Relaxed surfaces of Ta24Ti8CuHg7 (P4mm)

Miller indices refer to the conventional cell with roughly a = 6.6 Å, c = 16.7 Å. A slab's termination, or an adsorbate's site, needn't be the most stable one. Unless it was free, the lattice is the bulk crystal's, which may come from another functional.

A (001) slab (1 Cu, 7 Hg, 24 Ta and 8 Ti atoms), relaxed in r2SCAN with the first 16 atoms held:
40
Lattice="6.6345 0 0 0 6.6345 0 0 0 29.4997" pbc="T T F"
Ta 0 0 12.293
Ta 3.317 0 12.293
Ta 0 3.317 12.293
Ta 3.317 3.317 12.289
Ta 1.66 1.66 13.953
Ta 4.975 1.66 13.953
Ta 1.66 4.975 13.953
Ta 4.975 4.975 13.953
Ta 0 0 15.608
Ta 3.317 0 15.616
Ta 0 3.317 15.616
Ta 3.317 3.317 15.621
Ta 1.663 1.663 17.273
Ta 4.971 1.663 17.273
Ta 1.663 4.971 17.273
Ta 4.971 4.971 17.273
Hg 1.658 1.658 7.387
Hg 4.976 1.658 7.387
Hg 1.658 4.976 7.387
Hg 4.976 4.976 7.387
Ti 0 0 9.119
Ti 3.317 0 9.119
Ti 0 3.317 9.119
Ti 3.317 3.317 9.12
Ta 1.658 1.658 10.694
Ta 4.976 1.658 10.694
Ta 1.658 4.976 10.694
Ta 4.976 4.976 10.694
Ta 0 0 18.892
Ta 3.317 0 18.864
Ta 0 3.317 18.864
Ta 3.317 3.317 18.874
Ti 1.648 1.648 20.448
Ti 4.986 1.648 20.448
Ti 1.648 4.986 20.448
Ti 4.986 4.986 20.448
Cu 0 0 21.772
Hg 3.317 3.317 22.15
Hg 3.317 0 22.174
Hg 0 3.317 22.174
